Relaxed point defects in NdSb3Se6 (P21/m)

Each is one defect in a periodic cell, named by the atoms that it adds and removes. Nearby atoms may have rearranged, and its site needn't be the most stable one. Unless it was free, the lattice is the bulk crystal's, which may come from another functional.

Se in place of one Sb atom (Nd6Sb17Se37, atomic moments summing to 0.7 μB), loosely relaxed in HSE06:
60
Lattice="12.0259 0 0.2899 0 12.045 0 -3.0856 0 11.6801" pbc="T T T"
Nd 2.163 1.013 0.401
Nd 2.169 5.002 0.421
Nd 2.141 9.046 0.388
Se 4.445 3.003 0.739
Se 4.432 7.023 0.741
Se 4.44 11.035 0.746
Se 11.278 0.998 1.572
Se 11.286 4.981 1.611
Se 11.255 9.03 1.597
Sb 6.698 1.005 1.986
Sb 6.696 5.003 1.969
Sb 6.706 9.024 1.969
Se 8.338 3.005 2.607
Se 8.334 7.012 2.603
Se 1.939 11.04 2.622
Se 8.332 11.035 2.608
Se 2.009 2.994 2.687
Se 1.925 7.043 2.655
Sb -0.514 11.002 3.369
Sb -0.43 3.069 3.451
Sb -0.51 6.996 3.502
Sb 2.728 8.999 4.929
Sb 2.835 5.058 5.111
Se 6.002 9.06 5.147
Se 5.868 1.022 5.173
Se 6.05 5.048 5.15
Se 0.145 0.946 5.346
Se 0.146 5.015 5.317
Se 0.096 9.017 5.256
Se 2.505 0.812 5.396
Se 8.874 3.015 6.65
Se 8.865 7.041 6.663
Se 8.854 11.058 6.657
Se 2.967 7.119 6.756
Se 2.83 10.998 6.763
Sb 6.144 3.037 6.889
Sb 6.226 7.055 6.887
Sb 6.24 11.077 6.872
Se 3.109 3.297 6.97
Sb 9.442 1.052 8.482
Sb 9.435 5.001 8.47
Sb 9.458 9.033 8.537
Se 6.992 1.005 9.287
Se 6.99 5.019 9.294
Se 6.999 9.025 9.302
Se 0.629 1.01 9.351
Se 0.588 5.016 9.38
Se 0.614 9.033 9.351
Sb 2.254 3.029 9.995
Sb 2.227 7.016 9.995
Sb 2.243 11.045 10.016
Se -2.339 3.018 10.378
Se -2.35 7.027 10.4
Se -2.333 11.042 10.377
Se 4.501 1 11.233
Se 4.508 5.017 11.225
Se 4.508 9.03 11.221
Nd 6.78 2.994 11.556
Nd 6.768 7.017 11.565
Nd 6.785 11.037 11.553

Se in place of one Sb atom (Nd6Sb17Se37, charge -1), relaxed in HSE06:
60
Lattice="12.0259 0 0.2899 0 12.045 0 -3.0856 0 11.6801" pbc="T T T"
Nd 2.142 1.002 0.397
Nd 2.143 4.991 0.426
Nd 2.106 9.025 0.38
Se 4.427 7.005 0.728
Se 4.422 11.013 0.742
Se 4.425 2.991 0.763
Se 11.248 1.005 1.563
Se 11.253 4.959 1.597
Se 11.209 8.965 1.581
Sb 6.668 0.988 1.985
Sb 6.683 4.99 1.958
Sb 6.694 9.008 1.958
Se 1.889 11.029 2.55
Se 8.32 2.985 2.592
Se 1.924 7.02 2.626
Se 8.324 6.995 2.584
Se 8.316 11.02 2.594
Se 1.997 2.983 2.674
Sb -0.516 11.04 3.402
Sb -0.415 3.048 3.493
Sb -0.498 7.005 3.483
Sb 2.755 9.079 4.929
Se 6.124 5.063 5.124
Se 6.009 9.069 5.141
Se 5.783 1.028 5.19
Sb 2.883 5.119 5.197
Se 0.106 9.023 5.232
Se 0.158 0.901 5.315
Se 0.183 5.004 5.342
Se 2.542 0.786 5.447
Se 8.942 3.004 6.63
Se 8.832 11.061 6.641
Se 8.868 7.039 6.654
Se 2.982 7.228 6.745
Se 2.821 10.951 6.788
Sb 6.063 3.094 6.903
Sb 6.231 7.055 6.874
Sb 6.215 11.095 6.868
Se 3.366 3.736 7.275
Sb 9.425 1.066 8.443
Sb 9.45 4.967 8.437
Sb 9.45 9.034 8.539
Se 6.976 0.997 9.28
Se 6.997 4.999 9.264
Se 6.988 9.014 9.291
Se 0.611 0.984 9.35
Se 0.583 4.982 9.398
Se 0.605 9.006 9.35
Sb 2.254 3 10.01
Sb 2.228 6.985 9.984
Sb 2.227 11.025 10.011
Se -2.345 3.01 10.354
Se -2.343 7.012 10.366
Se -2.346 11.023 10.373
Se 4.49 0.975 11.237
Se 4.493 4.995 11.211
Se 4.503 9.01 11.212
Nd 6.775 2.981 11.545
Nd 6.78 6.994 11.549
Nd 6.788 11.017 11.556

One interstitial Sb atom (Nd6Sb19Se36, charge +3), relaxed in r2SCAN+rVV10:
61
Lattice="12.0259 0 0.2899 0 12.045 0 -3.0856 0 11.6801" pbc="T T T"
Nd 2.213 0.993 0.427
Nd 2.205 5.034 0.426
Nd 2.17 9.034 0.396
Se 4.494 3.009 0.724
Se 4.467 7.019 0.695
Se 4.469 11.029 0.701
Se 11.297 1.012 1.571
Se 11.289 5.005 1.573
Se 11.273 9.029 1.597
Sb 6.472 9.021 1.749
Sb 6.553 1.074 2.019
Sb 6.57 4.952 2.035
Se 8.217 10.993 2.547
Se 8.243 7.072 2.579
Se 1.982 3.013 2.708
Se 8.279 3.002 2.68
Se 1.995 7.029 2.704
Se 1.987 11.037 2.699
Sb -0.479 6.938 3.478
Sb -0.487 11.109 3.479
Sb -0.487 3.007 3.559
Sb 8.68 9.07 4.67
Sb 2.813 1.015 5.062
Sb 2.816 5.006 5.062
Sb 2.682 9.031 5.061
Se 6.06 9.058 5.09
Se 6.014 1.019 5.153
Se 6.023 5.019 5.159
Se 0.12 0.991 5.385
Se 0.128 5.013 5.386
Se 0.087 9.024 5.363
Se 8.929 3.015 6.623
Se 8.912 7.042 6.587
Se 8.893 11.063 6.607
Se 3.018 3.007 6.839
Se 3.064 7.037 6.824
Se 3.057 11.021 6.824
Sb 6.207 3.017 6.909
Sb 6.21 6.946 6.983
Sb 6.184 11.142 6.987
Sb 9.526 1.137 8.545
Sb 9.518 4.905 8.561
Sb 9.567 9.047 8.571
Se 6.992 0.996 9.221
Se 6.975 5.035 9.212
Se 7.043 9.035 9.239
Se 0.616 1.039 9.325
Se 0.602 4.978 9.319
Se 0.654 9.033 9.287
Sb 2.31 3.009 9.923
Sb 2.29 7.005 9.897
Sb 2.299 11.049 9.906
Se -2.417 3.025 10.342
Se -2.299 7.014 10.345
Se -2.291 11.058 10.347
Se 4.481 9.033 11.087
Se 4.478 0.964 11.285
Se 4.487 5.065 11.301
Nd 6.817 7.05 11.548
Nd 6.815 11.024 11.535
Nd 6.662 3.016 11.609

One interstitial Sb atom (Nd6Sb19Se36, charge +1), loosely relaxed in r2SCAN+rVV10:
61
Lattice="12.0259 0 0.2899 0 12.045 0 -3.0856 0 11.6801" pbc="T T T"
Nd 2.172 1 0.402
Nd 2.172 5.03 0.374
Nd 2.175 9.05 0.401
Se 4.46 3.015 0.738
Se 4.46 7.029 0.735
Se 4.47 11.042 0.767
Se 11.271 1.005 1.59
Se 11.284 5.017 1.551
Se 11.27 9.023 1.604
Sb 6.663 1.058 1.941
Sb 6.657 8.985 1.915
Sb 6.667 5.03 1.963
Se 8.347 3.041 2.58
Se 8.354 7.021 2.564
Se 8.323 11.048 2.585
Se 1.948 3.029 2.698
Se 1.936 7.014 2.703
Se 1.95 11.034 2.731
Sb -0.534 3.017 3.517
Sb -0.551 6.995 3.521
Sb -0.553 11.022 3.55
Se 5.66 8.478 4.76
Se 5.855 1.38 4.929
Sb 2.739 1.017 5.01
Sb 2.71 8.964 5.003
Sb 2.743 5.003 5.07
Se 5.964 4.952 5.148
Se 0.081 1.027 5.363
Se 0.063 5.001 5.381
Se 0.021 8.983 5.364
Sb 6.863 10.985 5.498
Se 8.852 7.06 6.53
Se 8.884 3.036 6.562
Se 9.31 11.116 6.55
Se 2.963 3 6.834
Se 2.916 6.994 6.847
Sb 6.1 6.96 6.811
Se 2.948 11.02 6.757
Sb 6.163 3.049 6.922
Sb 5.609 11.057 8.173
Sb 9.711 1.124 8.422
Sb 9.464 5.07 8.362
Sb 9.692 9.004 8.368
Se 7.175 0.976 9.206
Se 7.004 5.031 9.241
Se 7.153 9.074 9.172
Se 0.654 1.01 9.34
Se 0.61 5.024 9.318
Se 0.656 9.043 9.338
Sb 2.294 7.012 9.948
Sb 2.293 3.035 9.954
Sb 2.32 11.044 10.003
Se -2.324 3.008 10.32
Se -2.335 7.081 10.297
Se -2.248 11.045 10.305
Se 4.544 9.053 11.142
Se 4.538 0.998 11.172
Se 4.492 5.028 11.193
Nd 6.781 7.02 11.545
Nd 6.781 3.014 11.557
Nd 6.865 11.036 11.582

One interstitial Sb atom (Nd6Sb19Se36, charge -1), loosely relaxed in r2SCAN+rVV10:
61
Lattice="12.0259 0 0.2899 0 12.045 0 -3.0856 0 11.6801" pbc="T T T"
Nd 2.211 1.042 0.444
Nd 2.214 9.078 0.449
Nd 2.224 5.043 0.468
Se 4.51 3.024 0.743
Se 4.525 11.089 0.659
Se 4.485 7.062 0.765
Sb 6.569 1.012 1.636
Se 11.264 1.042 1.639
Se 11.326 5.023 1.639
Se 11.321 9.088 1.623
Sb 6.706 5.087 2.02
Sb 6.675 9.089 2.012
Se 8.3 3.048 2.549
Se 8.314 11.104 2.498
Se 8.349 7.093 2.692
Se 1.929 3.013 2.786
Se 2.004 7.071 2.76
Se 1.874 11.134 2.781
Sb -0.627 3.067 3.495
Sb -0.652 11.042 3.527
Sb -0.466 7.083 3.607
Se 4.862 0.177 3.771
Sb 2.473 1.027 5.009
Sb 6.876 1.045 5.139
Sb 2.776 5.068 5.104
Sb 2.874 9.127 5.109
Se 6.015 5.119 5.159
Se 6.02 9.077 5.239
Se -0.253 1.022 5.371
Se 0.094 5.056 5.421
Se 0.136 9.089 5.41
Se 8.864 3.138 6.708
Se 8.917 7.055 6.654
Se 3.022 3.046 6.819
Se 8.94 10.952 6.76
Sb 6.101 3.144 6.946
Se 3.005 7.092 6.86
Se 3.007 11.119 6.854
Sb 6.222 7.084 6.961
Sb 6.253 11.066 7.09
Sb 9.642 1.077 8.467
Sb 9.532 5.095 8.527
Sb 9.58 9.009 8.544
Se 7.173 1.041 9.261
Se 0.702 1.056 9.305
Se 0.653 9.043 9.346
Se 0.653 5.061 9.369
Se 7.093 5.109 9.403
Se 7.126 8.974 9.394
Sb 2.357 3.06 9.931
Sb 2.353 11.052 9.862
Sb 2.332 7.052 9.992
Se -2.245 3.022 10.405
Se -2.226 11.093 10.396
Se -2.226 7.039 10.517
Se 4.593 1.03 10.857
Se 4.525 5.077 11.239
Se 4.531 9.054 11.237
Nd 6.809 3.042 11.543
Nd 6.837 11.075 11.522
Nd 6.832 7.051 11.658

One interstitial Sb atom (Nd6Sb19Se36, atomic moments summing to 0.5 μB), loosely relaxed in r2SCAN+rVV10:
61
Lattice="12.0259 0 0.2899 0 12.045 0 -3.0856 0 11.6801" pbc="T T T"
Nd 2.2 1.004 0.397
Nd 2.225 5.026 0.374
Nd 2.201 9.048 0.401
Se 4.503 3.006 0.744
Se 4.503 7.032 0.743
Se 4.491 11.041 0.795
Se 11.323 5.016 1.548
Se 11.302 1.005 1.588
Se 11.297 9.025 1.598
Sb 6.701 9.001 1.932
Sb 6.7 1.048 1.952
Sb 6.704 5.028 1.979
Se 8.377 11.047 2.55
Se 8.39 3.035 2.566
Se 8.392 7.022 2.561
Se 1.957 3.029 2.69
Se 1.949 7.015 2.692
Se 1.958 11.044 2.727
Sb -0.538 3.031 3.488
Sb -0.55 6.997 3.487
Sb -0.554 11.031 3.541
Se 5.691 8.451 4.769
Sb 2.732 1.089 4.941
Se 5.802 1.481 4.873
Sb 2.71 8.929 4.942
Sb 2.763 5.014 5.082
Se 5.954 4.993 5.228
Se 0.071 1.037 5.34
Se 0.035 8.988 5.342
Se 0.063 5.011 5.364
Sb 6.701 11.002 5.521
Se 8.844 3.014 6.578
Se 8.837 7.064 6.56
Se 9.158 11.071 6.579
Se 2.805 11.04 6.689
Se 2.922 3.011 6.827
Se 2.901 7.009 6.837
Sb 6.096 7.016 6.894
Sb 6.122 3.022 6.951
Sb 5.164 10.938 7.991
Sb 9.483 5.049 8.349
Sb 9.635 8.992 8.433
Sb 9.617 1.092 8.457
Se 7.144 0.968 9.238
Se 7.169 9.061 9.249
Se 0.691 1.009 9.347
Se 0.649 5.022 9.328
Se 7.039 5.026 9.251
Se 0.692 9.043 9.351
Sb 2.33 3.025 9.958
Sb 2.33 7.02 9.955
Sb 2.358 11.047 10.04
Se -2.253 3.028 10.338
Se -2.25 7.038 10.333
Se -2.21 11.047 10.338
Se 4.546 1 11.172
Se 4.533 5.029 11.21
Se 4.554 9.047 11.154
Nd 6.834 2.995 11.516
Nd 6.837 7.031 11.518
Nd 6.88 11.038 11.528

One interstitial Sb atom (Nd6Sb19Se36, charge +2, atomic moments summing to 0.5 μB), relaxed in r2SCAN+rVV10:
61
Lattice="12.0259 0 0.2899 0 12.045 0 -3.0856 0 11.6801" pbc="T T T"
Nd 2.204 0.988 0.432
Nd 2.187 5.04 0.435
Nd 2.188 9.037 0.396
Se 4.481 3.011 0.736
Se 4.474 7.018 0.683
Se 4.478 11.035 0.689
Se 11.288 1.007 1.569
Se 11.275 5.01 1.579
Se 11.292 9.029 1.599
Sb 6.468 9.025 1.799
Sb 6.569 1.064 2.015
Sb 6.58 4.958 2.035
Se 8.226 10.997 2.543
Se 8.247 7.077 2.577
Se 1.957 3.011 2.697
Se 8.283 3.004 2.673
Se 2.02 7.04 2.72
Se 2.016 11.025 2.707
Sb -0.512 3.008 3.55
Sb -0.476 7.013 3.522
Sb -0.48 11.04 3.513
Sb 8.851 9.064 4.663
Sb 2.798 9.024 5.007
Sb 2.787 1.016 5.069
Se 5.994 1.01 5.148
Sb 2.794 5.001 5.057
Se 5.981 9.048 5.123
Se 6.005 5.027 5.153
Se 0.095 0.993 5.381
Se 0.109 5.01 5.388
Se 0.142 9.031 5.358
Se 8.914 3.018 6.622
Se 8.899 7.057 6.583
Se 8.876 11.047 6.6
Se 3.003 3.007 6.849
Se 3.032 7.017 6.808
Se 3.03 11.034 6.813
Sb 6.192 3.014 6.906
Sb 6.159 7.006 6.948
Sb 6.129 11.079 6.955
Sb 9.521 1.121 8.524
Sb 9.549 9.054 8.539
Sb 9.512 4.915 8.563
Se 6.999 0.994 9.229
Se 6.979 5.031 9.231
Se 7.031 9.036 9.244
Se 0.62 1.037 9.332
Se 0.605 4.984 9.331
Se 0.652 9.031 9.298
Sb 2.308 3.012 9.938
Sb 2.305 7.007 9.891
Sb 2.312 11.048 9.895
Se -2.384 3.024 10.335
Se -2.289 11.055 10.349
Se -2.299 7.02 10.354
Se 4.472 9.032 11.125
Se 4.48 0.98 11.271
Se 4.489 5.054 11.293
Nd 6.814 11.035 11.541
Nd 6.698 3.014 11.594
Nd 6.814 7.039 11.556

One interstitial Sb atom (Nd6Sb19Se36, charge +3), relaxed in HSE06:
61
Lattice="12.0259 0 0.2899 0 12.045 0 -3.0856 0 11.6801" pbc="T T T"
Nd 2.215 0.988 0.421
Nd 2.207 5.042 0.42
Nd 2.164 9.036 0.387
Se 4.497 3.007 0.726
Se 4.463 7.024 0.685
Se 4.465 11.024 0.691
Se 11.31 1.009 1.538
Se 11.297 5.009 1.539
Se 11.28 9.028 1.579
Sb 6.498 9.023 1.74
Sb 6.601 1.066 2.003
Sb 6.618 4.962 2.016
Se 1.984 3.013 2.648
Se 8.239 7.096 2.601
Se 1.979 11.035 2.648
Se 8.212 10.967 2.575
Se 8.288 3.005 2.663
Se 1.987 7.033 2.652
Sb -0.461 6.94 3.421
Sb -0.468 11.106 3.42
Sb -0.449 3.004 3.493
Sb 8.67 9.064 4.709
Sb 2.804 1.014 5.048
Sb 2.807 5.006 5.048
Sb 2.67 9.03 5.051
Se 6.098 9.06 5.131
Se 6.041 1.032 5.201
Se 6.049 5.004 5.204
Se 0.147 0.997 5.294
Se 0.153 5.009 5.295
Se 0.092 9.027 5.282
Se 8.894 7.067 6.633
Se 8.892 3.015 6.701
Se 8.874 11.035 6.65
Se 2.986 3.006 6.791
Se 3.043 7.032 6.771
Se 3.038 11.025 6.771
Sb 6.209 3.017 6.928
Sb 6.243 6.926 6.986
Sb 6.218 11.159 6.991
Sb 9.49 1.138 8.59
Sb 9.489 4.908 8.607
Sb 9.54 9.05 8.629
Se 6.981 5.053 9.248
Se 6.994 0.978 9.259
Se 0.641 9.03 9.313
Se 7.046 9.035 9.289
Se 0.605 1.038 9.355
Se 0.597 4.977 9.352
Sb 2.255 7.008 9.916
Sb 2.26 11.045 9.924
Sb 2.274 3.006 9.951
Se -2.437 3.026 10.351
Se -2.318 7.021 10.366
Se -2.309 11.054 10.37
Se 4.486 9.033 11.101
Se 4.498 0.96 11.3
Se 4.508 5.069 11.314
Nd 6.661 3.015 11.616
Nd 6.816 7.06 11.567
Nd 6.814 11.014 11.557

One interstitial Sb atom (Nd6Sb19Se36, charge +2, atomic moments summing to 0.5 μB), relaxed in HSE06:
61
Lattice="12.0259 0 0.2899 0 12.045 0 -3.0856 0 11.6801" pbc="T T T"
Nd 2.227 0.978 0.429
Nd 2.211 5.05 0.431
Nd 2.187 9.036 0.396
Se 4.485 3.012 0.733
Se 4.468 7.028 0.697
Se 4.472 11.027 0.699
Se 11.316 1.023 1.516
Se 11.3 4.997 1.526
Se 11.302 9.03 1.572
Sb 6.568 9.032 1.83
Sb 6.634 1.048 1.982
Sb 6.646 4.976 2.004
Se 1.965 3.011 2.634
Se 8.304 3.005 2.641
Se 8.273 7.069 2.583
Se 8.255 11.011 2.551
Se 2.012 7.042 2.663
Se 2.008 11.025 2.655
Sb -0.479 3.007 3.457
Sb -0.447 7.02 3.456
Sb -0.453 11.028 3.45
Sb 8.897 9.049 4.774
Sb 2.771 5.005 5.048
Sb 2.793 9.03 5.026
Sb 2.762 1.021 5.053
Se 6.012 1.018 5.191
Se 6.026 5.014 5.196
Se 5.948 9.046 5.159
Se 0.112 0.999 5.283
Se 0.126 5.012 5.288
Se 0.135 9.031 5.272
Se 8.849 7.097 6.62
Se 8.825 11.005 6.642
Se 8.88 3.011 6.705
Se 2.959 3.011 6.796
Se 2.987 7.015 6.772
Se 2.983 11.043 6.773
Sb 6.193 3.014 6.932
Sb 6.149 7.007 6.93
Sb 6.122 11.075 6.933
Sb 9.494 1.139 8.591
Sb 9.495 4.889 8.634
Sb 9.51 9.056 8.613
Se 7.009 0.984 9.268
Se 6.995 5.04 9.267
Se 0.637 9.031 9.327
Se 7.029 9.031 9.302
Se 0.614 1.031 9.359
Se 0.603 4.993 9.358
Sb 2.264 7.019 9.939
Sb 2.266 11.039 9.94
Sb 2.27 3.012 9.965
Se -2.405 3.022 10.328
Se -2.312 7.02 10.372
Se -2.305 11.05 10.373
Se 4.49 9.034 11.151
Se 4.494 0.983 11.258
Se 4.505 5.051 11.282
Nd 6.688 3.012 11.584
Nd 6.811 7.038 11.567
Nd 6.808 11.033 11.553

One interstitial Sb atom (Nd6Sb19Se36, charge +1), loosely relaxed in HSE06:
61
Lattice="12.0259 0 0.2899 0 12.045 0 -3.0856 0 11.6801" pbc="T T T"
Nd 2.163 0.996 0.389
Nd 2.154 5.028 0.356
Nd 2.168 9.054 0.39
Se 4.445 3.016 0.721
Se 4.446 7.024 0.722
Se 4.458 11.043 0.743
Se 11.287 5.015 1.528
Se 11.28 1.002 1.568
Se 11.281 9.022 1.581
Sb 6.709 1.056 1.919
Sb 6.707 5.029 1.936
Sb 6.699 8.994 1.904
Se 1.949 3.031 2.64
Se 8.358 3.037 2.566
Se 1.938 7.01 2.646
Se 8.357 7.024 2.556
Se 8.324 11.048 2.584
Se 1.944 11.037 2.676
Sb -0.495 3.013 3.46
Sb -0.51 7 3.464
Sb -0.513 11.016 3.496
Se 5.731 8.49 4.843
Sb 2.737 1.025 5.004
Se 5.899 1.4 4.981
Sb 2.726 8.959 4.999
Sb 2.73 5.003 5.058
Se 5.982 4.96 5.175
Se 0.101 1.023 5.288
Se 0.087 5.002 5.296
Se 0.055 8.988 5.291
Sb 6.867 11.016 5.558
Se 8.818 7.047 6.626
Se 9.281 11.102 6.586
Se 8.85 3.04 6.654
Se 2.956 11.022 6.705
Se 2.922 3.004 6.787
Sb 6.1 6.942 6.826
Se 2.873 6.989 6.801
Sb 6.162 3.07 6.924
Sb 5.636 11.053 8.198
Sb 9.437 5.07 8.427
Sb 9.65 9.017 8.406
Sb 9.67 1.104 8.453
Se 7.16 0.945 9.229
Se 7.139 9.099 9.202
Se 0.604 5.023 9.34
Se 7.017 5.027 9.309
Se 0.647 1.006 9.361
Se 0.645 9.045 9.36
Sb 2.257 3.032 9.975
Sb 2.255 7.012 9.972
Sb 2.286 11.043 10.01
Se -2.35 2.984 10.328
Se -2.357 7.102 10.31
Se -2.265 11.042 10.317
Se 4.556 0.996 11.182
Se 4.503 5.027 11.193
Se 4.56 9.053 11.164
Nd 6.782 3.017 11.569
Nd 6.78 7.013 11.561
Nd 6.869 11.033 11.612

One interstitial Sb atom (Nd6Sb19Se36, atomic moments summing to 0.5 μB), relaxed in HSE06:
61
Lattice="12.0259 0 0.2899 0 12.045 0 -3.0856 0 11.6801" pbc="T T T"
Nd 2.195 1.003 0.386
Nd 2.216 5.03 0.356
Nd 2.196 9.052 0.389
Se 4.492 3.011 0.734
Se 4.493 7.03 0.734
Se 4.481 11.042 0.776
Se 11.342 5.016 1.529
Se 11.318 1.004 1.567
Se 11.315 9.028 1.577
Sb 6.749 1.045 1.932
Sb 6.751 9.009 1.915
Sb 6.754 5.028 1.951
Se 8.405 3.029 2.55
Se 8.404 7.028 2.546
Se 8.386 11.049 2.545
Se 1.966 3.032 2.645
Se 1.961 7.018 2.65
Se 1.962 11.045 2.68
Sb -0.495 3.025 3.43
Sb -0.505 7.002 3.428
Sb -0.508 11.031 3.475
Se 5.75 8.444 4.83
Sb 2.734 1.108 4.94
Se 5.85 1.494 4.933
Sb 2.718 8.913 4.941
Sb 2.747 5.014 5.072
Se 0.094 1.028 5.269
Se 0.089 5.012 5.275
Se 5.96 4.99 5.261
Se 0.062 9.002 5.27
Sb 6.687 11.012 5.564
Se 8.8 7.048 6.65
Se 9.102 11.066 6.614
Se 8.808 3.025 6.668
Se 2.832 11.04 6.653
Se 2.879 3.018 6.788
Se 2.854 7.003 6.796
Sb 6.095 6.994 6.9
Sb 6.123 3.037 6.96
Sb 5.139 10.895 7.975
Sb 9.458 5.05 8.412
Sb 9.556 1.081 8.496
Sb 9.578 9.011 8.463
Se 7.117 0.962 9.286
Se 0.65 5.023 9.35
Se 7.054 5.026 9.316
Se 7.144 9.07 9.291
Se 0.679 1.006 9.366
Se 0.68 9.044 9.37
Sb 2.295 3.02 9.985
Sb 2.295 7.022 9.983
Sb 2.313 11.046 10.049
Se -2.263 7.057 10.345
Se -2.263 3.013 10.352
Se -2.226 11.046 10.352
Se 4.557 1 11.182
Se 4.549 5.028 11.208
Se 4.566 9.051 11.165
Nd 6.842 2.993 11.526
Nd 6.843 7.031 11.53
Nd 6.881 11.039 11.545

One interstitial Sb atom (Nd6Sb19Se36, charge -1), loosely relaxed in HSE06:
61
Lattice="12.0259 0 0.2899 0 12.045 0 -3.0856 0 11.6801" pbc="T T T"
Nd 2.209 1.043 0.437
Nd 2.205 9.079 0.442
Nd 2.215 5.046 0.464
Se 4.504 3.017 0.731
Se 4.524 11.1 0.673
Se 4.471 7.062 0.757
Sb 6.607 1.015 1.635
Se 11.285 1.044 1.617
Se 11.339 5.014 1.612
Se 11.336 9.094 1.601
Sb 6.75 5.078 1.993
Sb 6.725 9.091 1.982
Se 8.308 3.037 2.532
Se 8.32 11.112 2.489
Se 1.931 3.002 2.742
Se 2.001 7.075 2.708
Se 8.358 7.089 2.667
Se 1.894 11.137 2.739
Sb -0.586 3.051 3.439
Sb -0.434 7.082 3.543
Sb -0.601 11.058 3.475
Se 4.857 0.224 3.777
Sb 2.462 1.01 5.011
Sb 2.762 5.069 5.09
Sb 2.848 9.124 5.106
Sb 6.845 1.034 5.161
Se 6.047 5.124 5.198
Se -0.267 1.022 5.311
Se 0.118 5.06 5.332
Se 0.157 9.083 5.323
Se 6.04 9.07 5.27
Se 8.894 7.056 6.731
Se 3.014 3.054 6.767
Se 8.856 3.122 6.772
Se 2.975 7.088 6.814
Se 8.929 10.973 6.815
Se 2.962 11.1 6.825
Sb 6.141 3.155 6.944
Sb 6.231 7.084 6.966
Sb 6.283 11.047 7.074
Sb 9.61 1.085 8.532
Sb 9.496 5.083 8.568
Sb 9.543 9.025 8.587
Se 7.164 1.036 9.309
Se 0.696 1.052 9.337
Se 0.642 5.057 9.399
Se 7.089 5.105 9.443
Se 0.644 9.049 9.379
Se 7.121 8.984 9.433
Sb 2.315 11.053 9.903
Sb 2.319 3.059 9.957
Sb 2.292 7.052 10.015
Se -2.262 3.02 10.429
Se -2.241 11.099 10.42
Se -2.239 7.039 10.531
Se 4.604 1.029 10.899
Se 4.537 5.081 11.241
Se 4.545 9.05 11.238
Nd 6.838 11.075 11.539
Nd 6.81 3.04 11.555
Nd 6.842 7.051 11.669

One Sb vacancy (Nd6Sb17Se36, charge -3), loosely relaxed in r2SCAN+rVV10:
59
Lattice="12.0259 0 0.2899 0 12.045 0 -3.0856 0 11.6801" pbc="T T T"
Nd 2.115 5.013 0.449
Nd 2.163 1.01 0.456
Nd 2.116 9.057 0.454
Se 4.45 3.019 0.709
Se 4.449 11.028 0.71
Se 4.433 7.021 0.756
Se 11.235 0.999 1.593
Se 11.213 5.037 1.589
Se 11.21 9.013 1.592
Sb 6.628 1.006 1.968
Sb 6.636 5.003 1.951
Sb 6.634 9.055 1.952
Se 8.313 3.011 2.605
Se 8.29 7.027 2.592
Se 8.316 11.042 2.602
Se 1.973 2.991 2.722
Se 1.939 7.026 2.707
Se 1.977 11.068 2.73
Sb -0.512 7.022 3.531
Sb -0.45 2.879 3.682
Sb -0.447 11.161 3.682
Se 5.784 1.006 5.077
Se 5.995 5.027 5.109
Se 6.004 9.038 5.113
Sb 2.799 4.937 5.2
Sb 2.804 9.116 5.21
Se 0.138 1.002 5.433
Se 0.091 4.997 5.428
Se 0.092 9.047 5.43
Se 8.836 3.031 6.545
Se 8.845 11.029 6.544
Se 8.881 7.028 6.567
Se 3.072 3.025 6.882
Sb 5.974 2.973 6.857
Se 3.012 7.022 6.893
Sb 6.195 7.029 6.889
Se 3.076 11.012 6.902
Sb 6.01 11.084 6.863
Sb 9.466 1.009 8.26
Sb 9.469 4.969 8.397
Sb 9.481 9.08 8.418
Se 6.998 1.002 9.21
Se 6.991 5.012 9.221
Se 6.995 9.038 9.22
Se 0.616 1.001 9.314
Se 0.604 5.011 9.353
Se 0.607 9.029 9.356
Sb 2.309 3.014 9.874
Sb 2.312 11.029 9.871
Sb 2.267 7.018 9.972
Se -2.305 3.013 10.345
Se -2.279 7.034 10.333
Se -2.304 11.042 10.346
Se 4.519 1.007 11.206
Se 4.497 5.024 11.186
Se 4.496 9.033 11.186
Nd 6.832 7.021 11.537
Nd 6.814 3.012 11.556
Nd 6.812 11.03 11.553

One Sb vacancy (Nd6Sb17Se36, charge -1), relaxed in r2SCAN+rVV10:
59
Lattice="12.0259 0 0.2899 0 12.045 0 -3.0856 0 11.6801" pbc="T T T"
Nd 2.2 1.005 0.437
Nd 2.169 5.023 0.393
Nd 2.24 9.063 0.421
Se 4.454 7.011 0.742
Se 4.41 3.033 0.771
Se 4.451 11.088 0.813
Se 11.333 1.018 1.619
Se 11.281 5.04 1.596
Se 11.357 9.029 1.599
Sb 6.651 4.916 1.839
Sb 6.847 9.059 2.115
Se 8.041 2.542 2.205
Se 8.374 6.873 2.598
Se 1.901 3.028 2.739
Se 1.96 7.026 2.731
Se 8.432 10.908 2.74
Se 1.962 11.032 2.753
Sb -0.586 2.956 3.55
Sb -0.553 7.003 3.497
Sb -0.598 10.983 3.468
Se 5.991 1.01 5.035
Sb 2.733 0.999 5.06
Sb 2.724 5.02 5.078
Se 5.992 5.008 5.074
Sb 2.706 9.04 5.064
Se 5.939 9.035 5.124
Se 0.043 1.011 5.387
Se 0.048 4.994 5.383
Se 0.027 9.008 5.381
Se 8.842 2.999 6.578
Se 8.878 7.063 6.569
Se 8.829 11.059 6.594
Se 2.963 3.008 6.849
Sb 6.129 2.977 6.832
Se 2.964 7.022 6.846
Se 2.938 11.048 6.838
Sb 6.199 7.019 6.873
Sb 6.128 11.089 6.85
Sb 9.511 5.036 8.394
Sb 9.363 0.98 8.478
Sb 9.47 9.078 8.46
Se 7.045 5.043 9.233
Se 0.569 1.005 9.343
Se 6.85 0.997 9.299
Se 0.682 5.03 9.305
Se 0.716 9.142 9.338
Se 6.993 9.064 9.273
Sb 2.255 3.002 10.014
Sb 2.343 7.06 10.002
Sb 2.288 11.134 10.082
Se -2.26 3.019 10.321
Se -2.267 7.053 10.335
Se -2.378 11.056 10.402
Se 4.503 5.053 11.097
Se 4.509 9.058 11.247
Nd 6.898 3.056 11.521
Nd 6.808 7.05 11.542
Nd 6.714 11.071 11.697
Se 4.556 1.359 11.854
